Relaxed structures: F-43m LuNiSb(110) on P63/mmc BN(0001)

2 cells of LuNiSb(110) on 10 of BN(0001), with [1-10] along [1-100]; the film is strained by +0.9% and −1.1% in the plane and +0.3% along its normal. The learned potential PET-MAD placed the film on the substrate, for up to three pairs of terminations. DFT then relaxed up to 6 Å on each side of the interface, with the rest of the substrate held and the rest of the film rigid, and the same atoms of each slab alone.

The interface (60 B, 22 Lu, 60 N, 22 Ni and 22 Sb atoms), relaxed in r2SCAN+rVV10:
186
Lattice="0 4.3341 0 -12.5114 0 0 0 0 56" pbc="T T F"
N -11.244 0.723 7.014
N -8.742 0.723 7.014
N -6.239 0.723 7.014
N -3.737 0.723 7.014
N -1.235 0.723 7.014
B -12.495 1.445 7.015
B -9.992 1.445 7.015
B -7.49 1.445 7.015
B -4.988 1.445 7.015
B -2.486 1.445 7.015
N -12.495 2.89 7.014
N -9.993 2.89 7.014
N -7.49 2.89 7.014
N -4.988 2.89 7.014
N -2.486 2.89 7.014
B -11.244 3.612 7.015
B -8.741 3.612 7.015
B -6.239 3.612 7.015
B -3.737 3.612 7.015
B -1.234 3.612 7.015
B -11.27 0.713 10.337
B -8.768 0.713 10.337
B -6.265 0.713 10.337
B -3.763 0.713 10.337
B -1.261 0.713 10.337
N -10.019 1.436 10.337
N -7.517 1.436 10.337
N -5.014 1.436 10.337
N -2.512 1.436 10.337
N -0.01 1.436 10.337
B -10.019 2.88 10.337
B -7.516 2.88 10.337
B -5.014 2.88 10.337
B -2.512 2.88 10.337
B -0.01 2.88 10.337
N -11.27 3.603 10.337
N -8.768 3.603 10.337
N -6.266 3.603 10.337
N -3.763 3.603 10.337
N -1.261 3.603 10.337
N -11.26 0.722 13.706
N -8.758 0.722 13.706
N -6.256 0.722 13.706
N -3.753 0.722 13.706
N -1.251 0.722 13.706
B -10.009 1.445 13.706
B -7.507 1.445 13.706
B -5.005 1.445 13.706
B -2.502 1.445 13.706
B 0 1.445 13.706
N -10.009 2.889 13.706
N -7.507 2.889 13.706
N -5.005 2.889 13.706
N -2.502 2.889 13.706
N 0 2.889 13.706
B -11.26 3.612 13.706
B -8.758 3.612 13.706
B -6.256 3.612 13.706
B -3.753 3.612 13.706
B -1.251 3.612 13.706
B -11.26 0.722 16.942
B -8.758 0.722 16.942
B -6.256 0.722 16.942
B -3.753 0.722 16.942
B -1.251 0.722 16.942
N -10.009 1.445 16.942
N -7.507 1.445 16.942
N -5.005 1.445 16.942
N -2.502 1.445 16.942
N 0 1.445 16.942
B -10.009 2.889 16.942
B -7.507 2.889 16.942
B -5.005 2.889 16.942
B -2.502 2.889 16.942
B 0 2.889 16.942
N -11.26 3.612 16.942
N -8.758 3.612 16.942
N -6.256 3.612 16.942
N -3.753 3.612 16.942
N -1.251 3.612 16.942
N -11.259 0.722 20.235
N -1.251 0.724 20.233
B -12.51 1.445 20.23
B -2.502 1.448 20.246
N -10.008 2.889 20.249
N -2.502 2.892 20.244
N 0.001 2.889 20.23
B -11.259 3.612 20.236
B -1.25 3.613 20.232
N -8.757 0.724 20.27
N -6.255 0.726 20.299
N -3.753 0.726 20.263
B -10.008 1.445 20.252
B -7.507 1.448 20.287
B -5.002 1.448 20.283
N -7.506 2.893 20.29
N -5.003 2.893 20.284
B -8.758 3.614 20.271
B -6.254 3.615 20.288
B -3.752 3.615 20.266
B -11.257 0.722 23.486
B -1.259 0.723 23.494
N -10.008 1.443 23.514
N -2.509 1.442 23.495
N -0.002 1.443 23.483
B -10.004 2.887 23.53
B -2.513 2.886 23.504
B -0.002 2.888 23.462
N -11.263 3.609 23.473
N -8.748 3.612 23.548
N -3.765 3.61 23.506
N -1.255 3.609 23.491
B -8.762 0.721 23.61
B -3.755 0.718 23.581
N -7.51 1.446 23.727
N -5.005 1.443 23.71
B -7.519 2.889 23.731
B -4.992 2.887 23.723
B -6.257 0.732 23.796
N -6.255 3.61 23.913
Sb -9.448 3.509 26.905
Lu -6.312 3.507 26.867
Sb -3.18 3.504 26.922
Lu -0.063 3.505 26.941
Ni -7.907 1.344 27.085
Ni -1.648 1.338 27.13
Lu -9.442 1.34 29.119
Sb -6.303 1.34 29.084
Lu -3.199 1.339 29.132
Sb -0.044 1.338 29.119
Ni -11.07 3.506 29.141
Ni -4.824 3.507 29.126
Ni -7.883 1.339 31.319
Ni -1.629 1.339 31.326
Sb -9.461 3.506 31.319
Lu -6.333 3.506 31.301
Sb -3.209 3.506 31.32
Lu -0.078 3.506 31.314
Lu -9.448 1.339 33.505
Sb -6.326 1.339 33.503
Lu -3.193 1.339 33.505
Sb -0.071 1.339 33.503
Ni -11.017 3.506 33.505
Ni -4.761 3.506 33.505
Ni -7.889 1.339 35.703
Ni -1.634 1.339 35.703
Sb -9.454 3.506 35.7
Lu -6.321 3.506 35.703
Sb -3.198 3.506 35.7
Lu -0.065 3.506 35.703
Lu -9.448 1.339 37.9
Sb -6.326 1.339 37.898
Lu -3.193 1.339 37.9
Sb -0.071 1.339 37.898
Ni -11.017 3.506 37.9
Ni -4.761 3.506 37.9
Ni -7.889 1.339 40.097
Ni -1.634 1.339 40.097
Sb -9.454 3.506 40.095
Lu -6.321 3.506 40.097
Sb -3.198 3.506 40.095
Lu -0.065 3.506 40.097
Lu -9.448 1.339 42.295
Sb -6.326 1.339 42.293
Lu -3.193 1.339 42.295
Sb -0.071 1.339 42.293
Ni -11.017 3.506 42.295
Ni -4.761 3.506 42.295
Ni -7.889 1.337 44.489
Ni -1.633 1.337 44.489
Sb -9.457 3.505 44.482
Lu -6.323 3.507 44.481
Sb -3.202 3.505 44.482
Lu -0.068 3.507 44.481
Lu -9.455 1.337 46.695
Sb -6.312 1.339 46.683
Lu -3.199 1.337 46.695
Sb -0.056 1.339 46.683
Ni -11.037 3.505 46.674
Ni -4.781 3.505 46.674
Ni -7.923 1.337 48.715
Ni -1.667 1.337 48.715
Lu -6.302 3.509 48.888
Lu -0.047 3.509 48.888
Sb -9.431 3.503 48.963
Sb -3.175 3.503 48.963

The strained slab of F-43m LuNiSb(110) alone (22 Lu, 22 Ni and 22 Sb atoms), relaxed in r2SCAN+rVV10:
66
Lattice="0 4.3341 0 -12.5114 0 0 0 0 35.84" pbc="T T F"
Sb -9.448 3.503 6.85
Sb -3.192 3.503 6.85
Lu -6.331 3.503 6.983
Lu -0.075 3.503 6.983
Ni -7.917 1.336 7.15
Ni -1.661 1.336 7.15
Lu -9.457 1.336 9.127
Sb -6.311 1.336 9.143
Lu -3.201 1.336 9.128
Sb -0.055 1.336 9.143
Ni -11.077 3.503 9.16
Ni -4.821 3.503 9.16
Ni -7.889 1.336 11.345
Ni -1.634 1.336 11.345
Sb -9.462 3.503 11.335
Lu -6.334 3.503 11.336
Sb -3.206 3.503 11.335
Lu -0.078 3.503 11.336
Lu -9.451 1.336 13.527
Sb -6.33 1.336 13.525
Lu -3.196 1.336 13.527
Sb -0.074 1.336 13.525
Ni -11.021 3.503 13.527
Ni -4.765 3.503 13.527
Ni -7.893 1.336 15.724
Ni -1.637 1.336 15.724
Sb -9.457 3.503 15.722
Lu -6.324 3.503 15.724
Sb -3.202 3.503 15.722
Lu -0.068 3.503 15.724
Lu -9.451 1.336 17.922
Sb -6.33 1.336 17.92
Lu -3.196 1.336 17.922
Sb -0.074 1.336 17.92
Ni -11.021 3.503 17.922
Ni -4.765 3.503 17.922
Ni -7.893 1.336 20.119
Ni -1.637 1.336 20.119
Sb -9.457 3.503 20.117
Lu -6.324 3.503 20.119
Sb -3.202 3.503 20.117
Lu -0.068 3.503 20.119
Lu -9.451 1.336 22.317
Sb -6.33 1.336 22.315
Lu -3.196 1.336 22.317
Sb -0.074 1.336 22.315
Ni -11.021 3.503 22.317
Ni -4.765 3.503 22.317
Ni -7.892 1.334 24.511
Ni -1.636 1.334 24.511
Sb -9.461 3.502 24.504
Lu -6.326 3.504 24.503
Sb -3.205 3.502 24.504
Lu -0.071 3.504 24.503
Lu -9.458 1.334 26.717
Sb -6.315 1.337 26.705
Lu -3.202 1.334 26.717
Sb -0.059 1.337 26.705
Ni -11.04 3.502 26.696
Ni -4.785 3.502 26.696
Ni -7.926 1.335 28.736
Ni -1.671 1.335 28.736
Lu -6.306 3.506 28.91
Lu -0.05 3.506 28.91
Sb -9.434 3.5 28.985
Sb -3.178 3.5 28.985
